Relaxed surfaces of SiSLi2N4 (I-4)

Miller indices refer to the conventional cell with roughly a = 4.5 Å, c = 7.6 Å. A slab's termination, or an adsorbate's site, needn't be the most stable one. Unless it was free, the lattice is the bulk crystal's, which may come from another functional.

A (001) slab (6 Li, 12 N, 3 S and 3 Si atoms), relaxed in r2SCAN with the first 8 atoms held:
24
Lattice="4.5468 0 0 0 4.5468 0 0 0 24.1472" pbc="T T F"
S 2.273 0 10.686
Li 0 2.273 10.686
N 3.329 0.781 11.568
N 1.218 3.766 11.568
Si 0 0 12.515
Li 2.273 2.273 12.515
N 0.781 1.218 13.461
N 3.766 3.329 13.461
S 0 2.273 6.961
Li 2.273 0 7.106
N 3.453 1.44 7.902
N 1.094 3.107 7.902
Li 0 0 8.858
Si 2.273 2.273 8.859
N 1.485 1.061 9.821
N 3.062 3.486 9.821
S 0 2.273 14.338
Li 2.273 0 14.383
N 3.513 1.546 15.267
N 1.034 3.001 15.267
Li 0 0 16.24
Si 2.273 2.273 16.22
N 1.823 0.451 16.846
N 2.723 4.096 16.846

A (101) slab (6 Li, 12 N, 3 S and 3 Si atoms), relaxed in r2SCAN with the first 8 atoms held:
24
Lattice="4.5468 0 0 -2.2734 4.3055 0 0 0 24.8421" pbc="T T F"
N 1.056 3.121 10.891
Si 2.273 1.905 11.055
N 1.492 0.458 11.589
S 0 3.457 12.02
N -1.056 2.296 12.218
Li 0 0.704 12.986
N 0.781 3.649 13.382
Li 2.273 2.257 13.951
N 3.336 1.266 7.008
Si 4.38 0.092 7.532
N 1.494 2.875 7.707
S 2.308 1.598 8.114
N 1.263 0.401 8.291
Li -0.021 3.108 9.125
N 3.052 1.741 9.497
Li -0.053 0.424 10.339
N 1.036 0.728 14.689
Si -0.025 3.836 14.937
N -0.781 2.386 15.471
S 0.053 1.079 15.954
N 1.219 4.216 16.06
Li 2.144 2.579 16.649
N 0.794 1.225 17.264
Li 2.277 0.034 17.618

A (103) slab (20 Li, 40 N, 10 S and 10 Si atoms), relaxed in r2SCAN with the first 28 atoms held:
80
Lattice="8.0655 0 0 2.5632 8.7249 0 0 0 24.8016" pbc="T T F"
N 4.977 2.463 10.454
N 6.259 6.825 10.454
Li 5.878 0.643 10.79
Li 7.16 5.005 10.79
N 7.867 1.159 10.918
N 9.148 5.521 10.918
S 1.846 4.197 11.327
S 3.127 8.559 11.327
N 2.076 0.204 11.605
N 3.358 4.566 11.605
Si 4.597 3.389 11.864
Si 5.878 7.751 11.864
N 6.029 4.237 12.329
N 7.311 8.599 12.329
Li 7.348 2.58 12.401
Li 8.629 6.943 12.401
N 1.133 3.592 12.603
N 2.414 7.955 12.603
Li 2.034 1.772 12.938
Li 3.315 6.135 12.938
N 4.022 2.288 13.067
N 5.304 6.651 13.067
S 4.785 0.964 13.475
S 6.066 5.326 13.475
N 6.297 1.333 13.754
N 7.579 5.696 13.754
Si 7.536 0.156 14.012
Si 8.817 4.518 14.012
S 1.285 2.242 7.046
N 2.928 2.306 7.161
Si 4.043 1.314 7.818
N 3.611 6.47 7.824
Li 8.148 4.753 7.938
Si 5.083 5.672 7.916
N 6.666 6.309 7.962
Li 6.955 0.408 8.067
N 5.616 1.882 8.058
N 0.682 1.309 8.291
N 2.462 5.778 8.331
Li 2.853 3.858 8.483
Li 4.083 8.271 8.579
N 4.854 4.253 8.738
N 6.134 8.715 8.74
S 6.92 7.385 9.121
S 5.703 3.016 9.163
N 8.457 7.684 9.274
N 7.195 3.436 9.41
Si 8.439 2.242 9.701
Si 9.78 6.59 9.674
N 1.806 3.109 10.166
N 3.077 7.497 10.2
Li 3.08 1.484 10.392
Li 4.296 5.853 10.365
N 0.919 1.001 14.435
N 2.175 5.386 14.408
Li 3.438 3.704 14.532
Li 4.677 8.071 14.467
N 4.056 0.346 14.704
N 5.384 4.773 14.81
Li 6.32 2.898 15.098
Li 7.575 7.281 15.056
N 8.267 3.394 15.213
N 9.46 7.789 15.201
S 0.88 2.009 15.709
S 2.071 6.4 15.675
N 3.606 6.828 15.938
N 2.46 2.389 16.018
Si 3.673 1.204 16.131
Si 4.857 5.727 16.168
N 6.074 7.206 16.464
Li 6.581 0.507 16.689
N 5.084 1.912 16.818
Li 8.048 4.5 16.842
N 8.247 1.454 16.912
N 9.449 5.795 16.869
N 5.618 8.258 16.935
Li 2.572 4.157 17.169
Li 3.575 8.401 17.221
N 4.605 4.541 17.395
S 5.4 3.2 17.727
